Relaxed structures: Ni(111) on YOF(0001) (rhombohedral oxyfluoride structure)

The metal film is strained to fit the substrate, and the learned potential PET-MAD placed it. DFT then relaxed the substrate's upper half and the film's two nearest planes, with the rest of the film rigid.

The substrate's slab alone (12 F, 12 O and 12 Y atoms), relaxed in r2SCAN+rVV10:
36
Lattice="0 6.5575 0 -5.679 -3.2788 0 0 0 30.3607" pbc="T T F"
F -3.787 -0.001 5.5
F -1.894 3.278 5.5
F -0.001 6.556 5.5
Y -1.893 1.092 6.562
Y -3.787 4.37 6.562
Y -0.001 4.371 6.562
O -3.787 2.185 7.126
O -0.001 2.185 7.126
O -1.894 5.464 7.126
O -3.786 -2.187 8.813
O -1.893 1.092 8.813
O 0 4.371 8.813
Y -1.893 -1.094 9.375
Y -3.786 2.185 9.375
Y 0 2.185 9.375
F -3.786 0 10.426
F 0 0 10.426
F -1.893 3.279 10.426
F -1.893 -1.093 11.783
F -3.786 2.186 11.783
F 0 2.186 11.783
Y -3.786 -0.001 12.832
Y 0 -0.001 12.832
Y -1.893 3.278 12.832
O -3.787 -2.186 13.394
O -1.893 1.092 13.394
O -0.001 4.371 13.394
O -3.787 -0.001 15.077
O -1.894 3.278 15.077
O -0.001 6.556 15.077
Y -3.787 -2.187 15.643
Y -1.894 1.092 15.643
Y -0.001 4.371 15.643
F -1.894 -1.094 16.704
F -3.787 2.185 16.704
F -0.001 2.185 16.704

The strained film alone (28 Ni atoms), relaxed in r2SCAN+rVV10:
28
Lattice="0 6.5575 0 -5.679 -3.2788 0 0 0 30.3607" pbc="T T F"
Ni -4.782 -2.348 19.028
Ni -3.159 -0.475 19.028
Ni -5.593 -0.006 19.028
Ni -1.537 1.399 19.028
Ni -3.97 1.867 19.028
Ni -2.348 3.741 19.028
Ni -0.725 5.614 19.028
Ni -4.512 -0.943 20.997
Ni -0.455 0.462 20.997
Ni -2.889 0.931 20.997
Ni -5.323 1.399 20.997
Ni -1.267 2.804 20.997
Ni -3.701 3.273 20.997
Ni -2.078 5.146 20.997
Ni -3.431 -1.88 22.977
Ni -1.809 -0.007 22.977
Ni -4.243 0.462 22.977
Ni -0.186 1.867 22.977
Ni -2.62 2.335 22.977
Ni -5.054 2.804 22.977
Ni -0.998 4.209 22.977
Ni -4.784 -2.349 24.978
Ni -3.161 -0.475 24.978
Ni -5.595 -0.007 24.978
Ni -1.538 1.398 24.978
Ni -3.972 1.867 24.978
Ni -2.35 3.74 24.978
Ni -0.727 5.614 24.978
